Relaxed point defects in Hf3BN2 (Immm)

Each is one defect in a periodic cell, named by the atoms that it adds and removes. Nearby atoms may have rearranged, and its site needn't be the most stable one. Unless it was free, the lattice is the bulk crystal's, which may come from another functional.

One interstitial H atom (B8HHf24N16), relaxed in r2SCAN with the lattice free:
49
Lattice="-0.0097 9.2255 0 6.5301 13.8314 0 0.0049 -4.6128 -9.8449" pbc="T T T"
Hf 0.019 0.021 -9.842
N 1.652 0.019 -8.23
Hf 1.656 2.321 -8.202
N 1.642 4.627 -8.229
Hf 1.647 6.944 -8.202
Hf 4.919 6.935 -8.206
N 4.915 9.24 -8.233
Hf 4.917 11.547 -8.199
N 4.91 13.854 -8.226
N 0.019 -2.282 -6.565
Hf 0.012 0.027 -6.587
N 0.014 2.327 -6.564
Hf 0.041 4.612 -6.633
Hf 3.287 4.64 -6.588
N 3.285 6.945 -6.559
Hf 3.263 9.244 -6.601
N 3.274 11.553 -6.562
Hf 1.645 2.329 -4.932
B 1.646 4.635 -4.932
Hf 1.642 6.947 -4.932
B 1.65 9.247 -4.932
B 4.886 9.241 -4.932
Hf 4.867 11.595 -4.932
B 4.905 13.861 -4.932
Hf 4.911 16.149 -4.932
H 5.942 19.122 -4.932
Hf 0.012 0.027 -3.277
N 0.014 2.327 -3.299
N 0.009 6.943 -3.298
N 3.285 6.945 -3.304
Hf 3.263 9.244 -3.263
N 3.274 11.553 -3.301
Hf 3.277 13.866 -3.275
Hf 0.041 4.612 -3.23
Hf 1.647 6.944 -1.662
Hf 1.646 11.546 -1.661
Hf 4.917 11.547 -1.664
Hf 4.909 16.16 -1.658
N 1.642 4.627 -1.634
N 1.642 9.245 -1.633
N 4.91 13.854 -1.637
N 4.906 18.466 -1.63
B 0.014 2.327 -0.007
B 0.009 6.94 -0.011
Hf 0.01 9.246 -0.021
Hf 3.283 9.243 -0.005
B 3.276 11.549 -0.009
Hf 3.278 13.856 -0.013
B 3.271 16.162 -0.01

One interstitial C atom (B12CHf36N24), relaxed in r2SCAN with the lattice free:
73
Lattice="0 -9.25 0 -9.7716 4.625 0 0 -4.625 -9.9086" pbc="T T T"
N -8.148 -9.254 -8.279
N -4.887 -9.257 -8.273
N -8.143 -4.632 -8.273
N -4.882 -4.629 -8.279
N -1.629 -4.642 -8.263
Hf -1.629 -11.583 -8.236
Hf -8.136 -6.933 -8.246
Hf -4.881 -6.946 -8.241
Hf -8.149 -2.321 -8.241
Hf -4.894 -2.308 -8.246
N -1.629 -9.358 -8.123
Hf -1.629 -6.858 -7.959
Hf -6.512 -9.254 -6.636
Hf -3.256 -9.276 -6.62
Hf -0.002 -9.276 -6.62
N -9.763 -6.937 -6.596
N -6.499 -6.941 -6.617
Hf -6.518 -4.629 -6.636
Hf -3.279 -4.596 -6.602
N -6.531 -2.316 -6.617
N -3.267 -2.312 -6.596
Hf -9.75 0.029 -6.602
N -3.296 -6.929 -6.542
N -9.734 -2.304 -6.542
Hf -4.898 -6.94 -4.967
B -8.129 -4.629 -4.958
B -4.901 -4.629 -4.958
B -1.629 -4.626 -4.969
Hf -8.132 -2.315 -4.966
Hf -1.629 -2.318 -4.994
B -8.129 -0.004 -4.958
B -4.901 -0.004 -4.958
B -1.629 -9.251 -4.947
Hf -8.132 -6.94 -4.949
Hf -1.629 -6.943 -4.921
Hf -4.898 -2.315 -4.949
N -3.296 -2.304 -3.373
N -9.734 2.321 -3.373
Hf -3.279 -9.221 -3.313
N -6.531 -6.941 -3.299
N -3.267 -6.937 -3.319
Hf -3.256 -4.651 -3.296
Hf -0.002 -4.651 -3.296
Hf -9.75 -4.596 -3.313
Hf -6.512 -4.629 -3.28
N -9.763 -2.312 -3.319
N -6.499 -2.316 -3.299
Hf -6.518 -0.004 -3.28
Hf -1.629 -2.233 -1.956
N -1.629 -4.733 -1.793
Hf -1.629 -6.958 -1.68
Hf -4.894 -6.934 -1.67
Hf -8.136 -2.308 -1.669
Hf -4.881 -2.321 -1.674
N -1.629 -0.017 -1.653
Hf -8.149 2.304 -1.674
N -8.148 -4.629 -1.636
N -4.887 -4.632 -1.642
N -8.143 -0.007 -1.642
N -4.882 -0.004 -1.636
B -3.266 -6.943 -0.004
Hf -9.75 -4.593 -0.004
Hf -6.494 -4.628 -0.004
Hf -3.171 -4.622 -0.004
Hf -0.087 -4.622 -0.004
C -1.629 -2.886 -0.004
B -9.764 -2.318 -0.004
B -6.482 -2.314 -0.004
B -3.106 -2.328 -0.004
B -0.152 -2.328 -0.004
Hf -6.536 -0.003 -0.004
Hf -3.28 0.032 -0.004
B -6.548 2.311 -0.004

One interstitial O atom (B12Hf36N24O), relaxed in r2SCAN with the lattice free:
73
Lattice="0 -9.252 0.029 -9.8576 4.626 -0.0145 0 -4.5952 -9.8248" pbc="T T T"
Hf -6.577 -9.211 -9.788
Hf -3.276 -4.585 -9.803
O -9.855 -1.44 -8.66
Hf -1.645 -11.531 -8.158
N -4.919 -9.222 -8.187
N -1.661 -9.224 -8.179
N -8.052 -9.136 -8.17
Hf -8.208 -6.905 -8.172
Hf -4.939 -6.909 -8.166
N -8.192 -4.598 -8.194
N -4.934 -4.596 -8.202
N -1.801 -4.51 -8.184
Hf -4.915 -2.283 -8.181
Hf -1.758 -6.992 -8.12
Hf -8.095 -2.366 -8.134
Hf -3.295 -4.594 -6.562
N -6.559 -2.323 -6.551
Hf -9.855 -0.028 -6.646
Hf -3.303 -9.261 -6.529
Hf -6.558 -9.22 -6.547
N -9.855 -6.949 -6.539
N -6.565 -6.929 -6.528
N -3.294 -6.949 -6.537
Hf -9.855 -4.608 -6.541
Hf -6.55 -4.635 -6.543
N -3.288 -2.303 -6.542
N -9.855 -2.377 -6.408
B -1.648 -9.257 -4.887
Hf -8.218 -6.94 -4.914
Hf -4.926 -6.931 -4.883
Hf -1.632 -6.938 -4.887
B -8.206 -4.631 -4.901
B -4.926 -4.618 -4.902
B -1.629 -4.621 -4.929
Hf -8.221 -2.312 -4.902
Hf -4.927 -2.305 -4.897
Hf -1.636 -2.314 -4.929
B -8.224 0.005 -4.944
B -4.927 0.009 -4.917
N -6.562 -6.929 -3.27
N -3.286 -6.935 -3.273
Hf -9.855 -4.628 -3.278
Hf -3.275 -4.62 -3.259
N -9.855 -2.303 -3.297
N -6.567 -2.309 -3.287
N -3.291 -2.303 -3.285
Hf -9.855 0.011 -3.287
Hf -6.578 0.006 -3.273
Hf -3.281 0.007 -3.254
N -9.855 2.318 -3.305
Hf -6.573 -4.619 -3.24
Hf -1.656 -6.9 -1.653
Hf -8.197 -2.274 -1.667
Hf -4.926 -2.307 -1.658
Hf -1.667 -2.338 -1.685
Hf -8.186 2.288 -1.699
N -1.627 -9.232 -1.621
Hf -4.927 -6.933 -1.643
N -8.226 -4.606 -1.636
N -4.92 -4.618 -1.625
N -1.636 -4.612 -1.618
N -8.218 0.014 -1.632
N -4.933 0.008 -1.64
Hf -9.855 -4.539 -0.152
B -3.289 -6.929 0.007
Hf -3.316 -4.633 0.002
B -9.855 -2.3 -0.009
B -6.564 -2.303 -0.007
B -3.292 -2.315 0
Hf -9.855 -0.016 -0.011
Hf -6.537 -0.007 -0.013
B -9.855 2.305 -0.034
B -6.561 2.311 -0.015

One interstitial Mg atom (B12Hf36MgN24), relaxed in r2SCAN with the lattice free:
73
Lattice="0 -9.1817 0 -9.9699 4.5908 0 0 -4.5908 -9.9448" pbc="T T T"
N -4.926 -9.2 -8.29
N -1.658 -9.2 -8.315
N -8.359 -4.609 -8.29
Hf -1.658 -11.513 -8.24
Hf -8.28 -6.876 -8.235
Hf -5.006 -6.933 -8.235
Hf -1.658 -6.887 -8.24
N -5.112 -4.609 -8.182
Hf -8.28 -2.342 -8.234
Hf -5.006 -2.285 -8.234
N -8.174 -0.018 -8.182
N -1.658 -4.609 -7.992
N 0.001 -11.497 -6.624
Hf -3.322 -9.2 -6.634
N -6.643 -6.905 -6.603
N -3.317 -6.903 -6.624
N 0.001 -6.903 -6.624
Hf -9.964 -4.609 -6.634
Hf -6.652 -4.609 -6.629
Hf -3.324 -4.609 -6.59
N -6.643 -2.314 -6.603
N -3.317 -2.315 -6.624
Hf -9.962 -0.018 -6.59
Hf -6.634 -0.018 -6.629
B -1.658 -9.2 -5.002
Hf -8.286 -6.905 -4.976
Hf -5 -6.905 -4.976
Hf -1.658 -6.905 -4.976
B -8.314 -4.609 -4.983
B -4.972 -4.609 -4.969
Hf -8.286 -2.314 -4.976
Hf -5 -2.314 -4.976
Hf -1.658 -2.314 -4.976
B -8.314 -0.018 -4.969
B -4.972 -0.018 -4.983
B -1.658 -4.609 -4.95
Hf -3.324 -9.2 -3.362
Hf -9.962 -4.609 -3.362
N -6.643 -6.905 -3.349
N -3.317 -6.906 -3.328
N 0.001 -6.906 -3.328
Hf -6.634 -4.609 -3.323
Hf -3.322 -4.609 -3.318
N -6.643 -2.314 -3.349
N -3.317 -2.313 -3.328
N 0.001 -2.313 -3.328
Hf -9.964 -0.018 -3.318
Hf -6.652 -0.018 -3.323
N -1.658 -9.2 -1.96
N -8.174 -4.609 -1.77
N -5.112 -0.018 -1.77
Hf -5.006 -6.876 -1.717
Hf -1.658 -6.922 -1.712
N -4.926 -4.609 -1.662
Hf -8.28 -2.285 -1.717
Hf -5.006 -2.342 -1.717
Hf -1.658 -2.296 -1.712
N -8.359 -0.018 -1.662
Hf -8.28 2.248 -1.717
N -1.658 -4.609 -1.637
B -3.309 -7.011 -0.004
B -0.007 -7.011 -0.004
Hf -9.237 -4.609 -0.004
Hf -6.416 -4.609 -0.004
Hf -3.271 -4.609 -0.004
Hf -0.045 -4.609 -0.004
B -6.643 -2.314 -0.004
B -3.309 -2.207 -0.004
B -0.007 -2.207 -0.004
Hf -6.87 -0.018 -0.004
Hf -4.049 -0.018 -0.004
Mg -1.658 -0.018 -0.004
B -6.643 2.277 -0.004

One interstitial Li atom (B12Hf36LiN24), relaxed in r2SCAN with the lattice free:
73
Lattice="0 -9.2332 0 -9.8748 4.6166 0 0 -4.6166 -9.8374" pbc="T T T"
Hf -1.642 -11.581 -8.209
N -1.642 -9.253 -8.211
N -8.189 -9.229 -8.197
N -4.919 -9.233 -8.208
Hf -8.201 -6.899 -8.17
Hf -4.938 -6.942 -8.18
N -8.24 -4.617 -8.208
N -4.97 -4.612 -8.197
N -1.642 -4.63 -8.191
Hf -8.221 -2.325 -8.18
Hf -4.958 -2.282 -8.17
Hf -1.642 -7.03 -8.076
Hf -3.294 -9.263 -6.559
Hf -6.58 -9.236 -6.582
N -9.869 -6.938 -6.554
Hf -9.866 -4.646 -6.559
Hf -6.58 -4.619 -6.582
Hf -3.286 -4.624 -6.571
N -3.29 -2.321 -6.554
Hf -9.874 -0.008 -6.571
N -6.574 -6.927 -6.539
N -3.295 -6.939 -6.541
N -9.864 -2.322 -6.541
N -6.585 -2.31 -6.539
B -1.642 -9.254 -4.914
Hf -8.214 -6.934 -4.917
Hf -4.945 -6.934 -4.928
Hf -1.642 -6.944 -4.897
B -8.23 -4.626 -4.917
B -4.929 -4.626 -4.927
B -1.642 -4.637 -4.93
Hf -8.214 -2.317 -4.928
Hf -4.945 -2.317 -4.917
Hf -1.642 -2.327 -4.948
B -8.23 -0.01 -4.927
B -4.929 -0.01 -4.917
N -6.585 -6.927 -3.305
N -3.29 -6.938 -3.29
Hf -9.874 -4.624 -3.273
Hf -6.58 -4.619 -3.263
Hf -3.294 -4.646 -3.285
N -9.869 -2.321 -3.29
N -6.574 -2.31 -3.305
N -3.295 -2.322 -3.304
Hf -9.866 -0.03 -3.285
Hf -6.58 -0.003 -3.263
Hf -3.286 -0.008 -3.273
N -9.864 2.294 -3.304
Hf -1.642 -2.414 -1.768
Hf -4.958 -6.899 -1.675
Hf -8.201 -2.282 -1.675
Hf -4.938 -2.325 -1.665
N -1.642 -0.014 -1.653
Hf -8.221 2.291 -1.665
Hf -1.642 -6.965 -1.636
N -8.189 -4.612 -1.647
N -4.919 -4.617 -1.637
N -1.642 -4.636 -1.634
N -8.24 0 -1.637
N -4.97 0.004 -1.647
B -3.304 -6.911 -0.003
Hf -6.511 -4.609 -0.003
Hf -3.29 -4.615 -0.003
Hf -9.576 -4.533 -0.003
B -9.855 -2.294 -0.003
B -6.57 -2.299 -0.003
B -3.264 -2.277 -0.003
B -0.021 -2.277 -0.003
Li -1.642 -0.906 -0.003
Hf -9.869 0.002 -0.003
Hf -6.648 0.007 -0.003
Hf -3.583 0.083 -0.003
B -6.59 2.317 -0.003

One interstitial He atom (B12HeHf36N24), relaxed in r2SCAN with the lattice free:
73
Lattice="0 -9.2348 -0.0005 -9.8397 4.6174 0.0003 0 4.6168 -9.843" pbc="T T T"
Hf -1.638 -2.235 -8.299
N -1.638 4.559 -8.274
Hf -4.921 -2.31 -8.187
N -8.198 -0.009 -8.216
N -4.926 -0.006 -8.219
N -1.638 -0.009 -8.23
Hf -8.195 2.308 -8.187
Hf -4.927 2.292 -8.194
Hf -1.638 2.295 -8.207
N -8.191 4.611 -8.219
N -4.919 4.608 -8.216
Hf -8.19 6.909 -8.193
He -1.638 -3.29 -6.719
N -6.559 -2.315 -6.552
Hf -9.769 -0.059 -6.571
Hf -6.551 -0.006 -6.58
Hf -3.29 -0.013 -6.576
N -6.557 2.302 -6.551
N -3.284 2.31 -6.555
Hf -9.827 4.604 -6.575
Hf -6.566 4.611 -6.58
Hf -3.347 4.559 -6.571
N -9.833 6.927 -6.554
N -3.391 -2.274 -6.536
N -9.725 2.343 -6.536
B -1.638 -4.638 -4.907
Hf -8.184 -2.319 -4.915
Hf -4.93 -2.309 -4.931
B -8.19 -0.011 -4.92
B -4.923 0.001 -4.919
B -1.638 -0.003 -4.917
Hf -8.186 2.309 -4.93
Hf -4.932 2.299 -4.914
Hf -1.638 2.305 -4.92
B -8.193 4.618 -4.918
B -4.927 4.606 -4.92
Hf -1.638 -2.281 -4.837
Hf -6.563 -4.622 -3.256
Hf -3.282 -4.632 -3.267
N -9.836 -2.313 -3.295
N -6.559 -2.311 -3.294
N -3.268 -2.311 -3.299
N -0.009 -2.311 -3.299
Hf -9.835 -0.015 -3.267
Hf -6.554 -0.005 -3.255
Hf -3.282 0.007 -3.259
N -6.558 2.307 -3.293
N -3.281 2.304 -3.295
Hf -9.835 4.624 -3.259
Hf -1.638 -6.922 -1.67
Hf -8.191 -2.317 -1.667
Hf -4.919 -2.313 -1.666
Hf -8.198 2.305 -1.665
Hf -4.926 2.3 -1.666
N -4.921 -4.622 -1.634
N -1.638 -4.618 -1.644
Hf -1.638 -2.32 -1.645
N -8.196 -0.005 -1.634
N -4.918 -0.008 -1.63
N -1.638 -0.004 -1.626
N -8.198 4.61 -1.629
B -3.282 -6.921 -0.018
Hf -6.566 -4.625 -0.007
Hf -3.297 -4.617 -0.023
B -9.835 -2.304 -0.018
B -6.558 -2.316 -0.006
B -3.282 -2.317 -0.008
Hf -9.819 0.001 -0.023
Hf -6.55 -0.008 -0.006
Hf -3.269 -0.008 -0.004
Hf -0.008 -0.008 -0.004
B -9.835 2.3 -0.008
B -6.559 2.302 -0.006

One interstitial Cl atom (B12ClHf36N24), relaxed in r2SCAN with the lattice free:
73
Lattice="0 -9.2831 -0.0048 -9.7942 4.6416 0.0024 0 4.6365 -9.9707" pbc="T T T"
B -3.255 2.286 -9.951
N -1.623 -2.976 -9.948
B -3.094 -2.381 -9.942
B -0.153 -2.381 -9.942
Hf -6.517 -0.044 -9.918
B -6.56 2.277 -9.944
Hf -6.524 4.598 -9.915
B -9.786 6.928 -9.949
B -6.481 6.919 -9.941
Hf -4.872 -2.383 -8.267
N -8.154 -0.048 -8.288
N -4.896 -0.041 -8.299
N -1.623 -0.046 -8.291
Hf -1.623 2.058 -8.308
Hf -8.169 2.258 -8.264
Hf -4.892 2.309 -8.271
N -8.145 4.601 -8.296
N -4.888 4.594 -8.285
Hf -8.149 6.951 -8.268
Cl -1.623 4.528 -8.159
Hf -1.623 -2.099 -8.054
N -6.503 -2.36 -6.622
N -3.264 -2.359 -6.566
Hf -6.495 -0.041 -6.638
Hf -3.315 0.005 -6.592
N -9.777 2.283 -6.563
N -6.539 2.282 -6.619
N -3.273 2.3 -6.602
Hf -9.726 4.646 -6.59
Hf -6.546 4.601 -6.636
N -9.768 6.941 -6.6
Hf -9.625 -0.052 -6.472
Hf -3.416 4.59 -6.47
B -1.623 -4.681 -4.953
B -4.906 -0.036 -4.956
B -1.623 -0.041 -4.99
Hf -1.623 2.288 -5.022
B -8.135 4.605 -4.953
Hf -8.123 -2.364 -4.928
Hf -1.623 -2.366 -4.941
Hf -4.916 -2.349 -4.945
B -8.094 -0.036 -4.915
Hf -8.125 2.292 -4.943
Hf -4.918 2.278 -4.926
B -4.947 4.606 -4.913
N -9.767 -2.344 -3.363
N -3.275 2.298 -3.36
Hf -3.281 -4.648 -3.307
N -6.538 -2.357 -3.285
N -3.272 -2.356 -3.324
Hf -3.241 -0.064 -3.333
Hf -0.006 -0.064 -3.333
Hf -9.761 -0.006 -3.304
N -9.769 2.285 -3.321
N -6.503 2.284 -3.282
Hf -6.497 -0.039 -3.237
Hf -6.544 4.603 -3.234
Hf -1.623 -6.907 -1.907
N -1.623 -0.145 -1.785
N -1.623 -4.698 -1.656
Hf -4.917 -2.382 -1.655
Hf -1.623 -2.41 -1.678
Hf -8.155 -2.341 -1.657
Hf -8.124 2.26 -1.653
Hf -4.886 2.301 -1.654
N -4.891 -4.682 -1.619
N -8.151 -0.04 -1.616
N -4.868 -0.043 -1.635
N -8.174 4.599 -1.633
Hf -3.296 -0.06 -0.185
Hf -9.745 4.581 -0.182
Hf -3.325 -4.651 -0.017
Hf -9.716 -0.009 -0.014

One interstitial S atom (B12Hf36N24S), relaxed in r2SCAN with the lattice free:
73
Lattice="0 -9.275 -0.0149 -9.8044 4.6375 0.0074 0 4.6218 -9.9518" pbc="T T T"
Hf -9.802 0.007 -9.952
Hf -1.67 -2.352 -8.379
N -8.145 0.015 -8.363
N -1.673 0.004 -8.428
Hf -8.128 2.285 -8.372
Hf -1.728 2.353 -8.428
N -8.126 4.642 -8.42
N -1.653 4.652 -8.355
Hf -8.071 6.99 -8.42
Hf -4.893 -2.308 -8.322
N -4.88 0.012 -8.344
Hf -4.905 2.33 -8.315
N -4.918 4.65 -8.336
Hf -9.802 4.451 -7.025
N -9.802 2.267 -6.804
N -6.522 -2.3 -6.667
N -3.269 -2.311 -6.678
Hf -6.514 0.024 -6.695
Hf -3.255 0.009 -6.699
Hf -9.802 0.128 -6.688
N -6.53 2.327 -6.671
N -3.276 2.338 -6.66
Hf -6.544 4.646 -6.691
Hf -3.284 4.661 -6.688
S -9.802 6.904 -6.616
B -1.642 -4.597 -5.02
Hf -4.853 -2.298 -5.042
Hf -1.577 -2.295 -4.98
B -8.157 0.04 -5.012
B -4.857 0.022 -5.02
B -1.471 0.031 -5.03
Hf -8.221 2.343 -4.973
Hf -4.946 2.34 -5.034
N -9.802 4.122 -5.013
B -8.327 4.668 -5.023
B -4.942 4.66 -5.013
Hf -7.999 -2.238 -4.909
Hf -1.8 2.399 -4.901
N -6.514 -2.293 -3.351
N -3.246 -2.298 -3.385
N -6.553 2.34 -3.378
Hf -6.54 -4.631 -3.346
Hf -3.293 -4.589 -3.344
N -9.802 -2.299 -3.33
Hf -9.802 -0.007 -3.334
Hf -6.506 0.049 -3.337
Hf -3.259 0.007 -3.339
N -3.285 2.344 -3.344
N -9.802 2.252 -3.244
Hf -9.802 4.755 -3.076
Hf -1.65 -6.901 -1.687
N -4.919 -4.612 -1.719
N -1.641 -4.604 -1.692
Hf -8.149 -2.263 -1.679
Hf -4.901 -2.292 -1.75
Hf -1.626 -2.315 -1.712
N -8.158 0.034 -1.685
N -4.88 0.026 -1.712
Hf -8.173 2.322 -1.705
Hf -4.897 2.346 -1.742
N -8.147 -4.598 -1.647
N -1.651 0.04 -1.639
B -3.291 -6.933 -0.06
Hf -6.508 -4.608 -0.072
Hf -3.288 -4.616 -0.05
B -9.802 -2.301 -0.056
B -6.508 -2.296 -0.052
B -3.298 -2.293 -0.07
Hf -9.802 0.021 -0.105
Hf -3.291 0.029 -0.065
B -6.501 2.344 -0.063
Hf -6.511 0.021 -0.043
B -9.802 2.341 -0.037

One interstitial P atom (B12Hf36N24P), relaxed in r2SCAN with the lattice free:
73
Lattice="0 -9.2865 0.0158 -9.8006 4.6432 -0.0079 0 -4.6265 -9.9543" pbc="T T T"
B -3.277 -11.529 -9.912
Hf -6.484 -9.228 -9.89
Hf -3.199 -9.23 -9.938
Hf -0.053 -9.23 -9.938
N -1.626 -7.467 -9.909
B -9.776 -6.886 -9.92
B -6.484 -6.908 -9.907
B -3.096 -6.909 -9.907
B -0.156 -6.909 -9.907
Hf -6.569 -4.585 -9.898
B -6.569 -2.264 -9.915
N -8.129 -9.229 -8.261
N -4.894 -9.239 -8.25
P -1.626 -4.655 -8.3
N -8.159 -4.595 -8.258
N -4.925 -4.586 -8.269
Hf -1.626 -11.465 -8.219
Hf -8.137 -6.904 -8.234
Hf -4.889 -6.921 -8.228
Hf -8.164 -2.277 -8.236
Hf -4.916 -2.261 -8.242
N -1.626 -9.305 -8.114
Hf -1.626 -7.083 -7.891
Hf -3.294 -9.286 -6.55
Hf -6.525 -9.241 -6.608
N -9.762 -6.905 -6.554
N -6.508 -6.921 -6.586
Hf -9.759 -4.643 -6.558
Hf -6.528 -4.598 -6.616
N -6.545 -2.278 -6.594
N -3.291 -2.261 -6.562
N -3.307 -6.939 -6.494
Hf -3.34 -4.572 -6.516
N -9.746 -2.295 -6.502
Hf -9.713 0.071 -6.524
Hf -1.626 -2.284 -4.973
B -1.626 -9.248 -4.911
Hf -8.14 -6.916 -4.906
Hf -4.913 -6.924 -4.928
Hf -1.626 -6.925 -4.857
B -8.135 -4.601 -4.921
B -4.928 -4.601 -4.904
B -1.626 -4.6 -4.92
Hf -8.14 -2.281 -4.936
Hf -4.914 -2.273 -4.914
B -8.126 0.042 -4.912
B -4.918 0.042 -4.929
Hf -3.281 -9.212 -3.28
N -6.547 -6.921 -3.253
N -3.267 -6.915 -3.282
Hf -9.773 -4.568 -3.288
Hf -3.254 -4.621 -3.258
N -9.786 -2.272 -3.29
N -6.506 -2.277 -3.261
N -3.277 -2.261 -3.338
Hf -9.8 0.022 -3.266
N -9.776 2.382 -3.346
Hf -6.525 -4.598 -3.227
Hf -6.528 0.045 -3.235
Hf -1.626 -2.185 -1.887
N -1.626 -9.246 -1.659
N -1.626 -4.701 -1.721
Hf -1.626 -6.954 -1.632
Hf -4.918 -6.898 -1.629
N -8.134 -4.599 -1.624
N -4.877 -4.604 -1.59
Hf -8.136 -2.254 -1.637
Hf -4.88 -2.292 -1.634
N -8.177 0.04 -1.597
N -4.919 0.044 -1.632
Hf -8.174 2.351 -1.642
Hf -3.411 0.097 -0.053
Hf -9.642 -4.546 -0.045

One interstitial Co atom (B12CoHf36N24), relaxed in r2SCAN with the lattice free:
73
Lattice="0 -9.3043 0.0363 -9.8424 4.6522 -0.0182 0 -4.6136 -9.8547" pbc="T T T"
N -8.156 -9.205 -8.292
Hf -8.144 -6.816 -8.262
N -1.698 -4.552 -8.31
Hf -1.71 -11.469 -8.243
N -4.939 -9.245 -8.216
N -1.661 -9.23 -8.218
Hf -4.916 -6.928 -8.192
Hf -1.63 -6.939 -8.175
N -8.193 -4.578 -8.236
N -4.915 -4.593 -8.235
Hf -8.224 -2.287 -8.193
Hf -4.938 -2.275 -8.21
Hf -0.006 -4.184 -7.038
Hf -6.575 -9.254 -6.582
Hf -3.328 -9.285 -6.569
Hf -0.006 -9.268 -6.563
N -0.006 -7.164 -6.567
N -6.555 -6.931 -6.568
Hf -6.525 -4.633 -6.588
Hf -3.279 -4.602 -6.6
N -6.557 -2.299 -6.566
N -3.299 -2.279 -6.586
N -0.006 -11.473 -6.514
N -3.297 -6.951 -6.548
Co -0.006 -5.659 -5.532
B -8.244 -0.006 -4.953
B -4.947 -9.276 -4.917
B -1.67 -9.314 -4.896
Hf -4.971 -6.961 -4.921
Hf -8.199 -6.947 -4.907
B -8.184 -4.662 -4.914
B -1.61 -4.658 -4.934
B -4.907 -4.623 -4.935
Hf -8.005 -2.407 -4.867
Hf -4.882 -2.309 -4.94
Hf -1.655 -2.295 -4.925
Hf -1.849 -7.06 -4.849
N -6.58 -6.96 -3.283
N -3.327 -6.969 -3.262
Hf -3.276 -4.618 -3.269
N -6.527 -2.316 -3.28
N -3.274 -2.307 -3.302
N -0.006 -2.316 -3.312
Hf -6.578 0.035 -3.288
Hf -3.317 -0.007 -3.264
Hf -0.006 -9.266 -3.245
N -0.006 -7.001 -3.232
Hf -6.537 -4.659 -3.246
Hf -0.006 -4.628 -3.173
Hf -4.934 -6.955 -1.656
Hf -8.203 -2.296 -1.658
Hf -4.92 -2.303 -1.675
Hf -1.646 -2.3 -1.656
Hf -8.208 2.352 -1.674
N -1.655 -9.281 -1.615
Hf -1.651 -6.948 -1.64
N -8.199 -4.629 -1.633
N -4.914 -4.633 -1.631
N -1.653 -4.618 -1.612
N -8.201 0.034 -1.63
N -4.94 0.019 -1.649
Hf -0.006 -9.277 -0.082
B -3.308 -6.945 0
B -0.006 -6.937 0.011
Hf -6.562 -4.625 0.007
Hf -3.308 -4.617 -0.01
Hf -0.006 -4.615 -0.004
B -6.546 -2.292 -0.018
B -3.273 -2.303 0.006
B -0.006 -2.291 0.008
Hf -6.546 0.035 -0.028
Hf -3.291 0.028 -0.011
B -6.581 2.349 -0.012
